Relaxed crystal structures

RuRe2O6 (P42/mnm), relaxed in r2SCAN:
{"group": "P4_2/mnm", "cell": {"a": 4.795, "c": 8.343}, "sites": [["Ru", "2a", 0, 0, 0], ["Re", "4e", 0, 0, 0.3441], ["O", "4f", 0.2835, 0.2835, 0], ["O", "8j", 0.2878, 0.2878, 0.3269]]}

RuSb2O6 (P42/mnm), relaxed in r2SCAN:
{"group": "P4_2/mnm", "cell": {"a": 4.7, "c": 9.493}, "sites": [["Ru", "2a", 0, 0, 0], ["Sb", "4e", 0, 0, 0.3335], ["O", "4f", 0.3099, 0.3099, 0], ["O", "8j", 0.3045, 0.3045, 0.3291]]}

CaRu2O4 (Pnma), relaxed in r2SCAN:
{"group": "Pnma", "cell": {"a": 9.125, "b": 3.16, "c": 10.609}, "sites": [["Ca", "4c", 0.7598, 0.25, 0.6509], ["Ru", "4c", 0.4121, 0.25, 0.1055], ["Ru", "4c", 0.4421, 0.25, 0.6183], ["O", "4c", 0.1995, 0.25, 0.1696], ["O", "4c", 0.1169, 0.25, 0.4773], ["O", "4c", 0.5309, 0.25, 0.7878], ["O", "4c", 0.4169, 0.25, 0.4251]]}

NaRu2O4 (Pnma), relaxed in r2SCAN:
{"group": "Pnma", "cell": {"a": 9.261, "b": 2.933, "c": 10.944}, "sites": [["Na", "4c", 0.7594, 0.25, 0.6538], ["Ru", "4c", 0.4145, 0.25, 0.1051], ["Ru", "4c", 0.4398, 0.25, 0.6165], ["O", "4c", 0.2058, 0.25, 0.157], ["O", "4c", 0.1121, 0.25, 0.4768], ["O", "4c", 0.524, 0.25, 0.7814], ["O", "4c", 0.4168, 0.25, 0.4324]]}

NaRu2O4 (Pnma), no spin, relaxed in r2SCAN:
{"group": "Pnma", "cell": {"a": 9.391, "b": 2.779, "c": 11.162}, "sites": [["Na", "4c", 0.7589, 0.25, 0.6562], ["Ru", "4c", 0.415, 0.25, 0.1051], ["Ru", "4c", 0.44, 0.25, 0.6166], ["O", "4c", 0.2084, 0.25, 0.1598], ["O", "4c", 0.111, 0.25, 0.4729], ["O", "4c", 0.5276, 0.25, 0.7777], ["O", "4c", 0.414, 0.25, 0.4369]]}
